Relaxed point defects in Se3Bi3As (R3m)

Each is one defect in a periodic cell, named by the atoms that it adds and removes. Nearby atoms may have rearranged, and its site needn't be the most stable one. Unless it was free, the lattice is the bulk crystal's, which may come from another functional.

One Se vacancy (As9Bi27Se26), relaxed in r2SCAN:
62
Lattice="12.4944 0 0 -6.2472 -10.8204 0 16.6592 9.6182 -13.8547" pbc="T T T"
Se 16.649 2.398 -13.848
Se 20.833 2.399 -13.849
Se 18.741 6.022 -13.849
Bi 12.495 0 -12.094
Bi 16.655 0.01 -11.97
Bi 20.829 0.011 -11.97
Bi 14.583 3.598 -11.97
Bi 18.741 3.607 -11.987
Bi 22.899 3.598 -11.971
Bi 16.671 7.213 -11.97
Bi 20.813 7.212 -11.971
Bi 24.988 7.213 -11.918
Se 8.342 -2.397 -10.383
Se 12.496 -2.393 -10.432
Se 16.645 -2.399 -10.384
Se 10.423 1.198 -10.432
Se 14.566 1.196 -10.431
Se 18.743 1.207 -10.398
Se 12.493 4.794 -10.384
Se 16.664 4.808 -10.398
Se 20.82 4.807 -10.398
Bi 8.33 -4.808 -7.579
Bi 6.248 -1.203 -7.579
Bi 10.413 -1.201 -7.578
Bi 14.575 -1.204 -7.562
Bi 12.492 2.404 -7.562
Bi 16.663 2.407 -7.563
Bi 4.17 -4.806 -7.537
Bi 12.49 -4.807 -7.539
Bi 8.329 2.4 -7.539
As 6.267 -3.595 -6.114
As 10.393 -3.595 -6.116
As 14.577 -3.599 -6.097
As 8.331 -0.022 -6.116
As 12.492 -0.002 -6.121
As 16.662 -0.002 -6.125
As 10.418 3.603 -6.097
As 14.576 3.611 -6.125
As 18.737 3.604 -6.095
Se 2.083 -6.011 -3.534
Se 6.281 -5.965 -3.489
Se 10.377 -5.965 -3.49
Se 4.222 -2.398 -3.489
Se 12.437 -2.399 -3.489
Se 6.27 1.149 -3.49
Se 10.388 1.149 -3.489
Se 14.577 1.202 -3.526
Bi -2.075 -8.412 -2.003
Bi 2.082 -8.425 -2.006
Bi 6.239 -8.411 -2.003
Bi -0.008 -4.805 -2.006
Bi 4.173 -4.805 -2.006
Bi 8.33 -4.629 -1.969
Bi 6.404 -1.292 -1.969
Bi 10.255 -1.293 -1.968
Bi 2.082 -1.211 -2.003
Se 8.33 -7.181 -0.046
Se 6.263 -3.597 -0.006
Se 10.396 -3.599 -0.005
Se 4.194 -0.016 -0.046
Se 8.329 -0.018 -0.005
Se 12.467 -0.016 -0.046
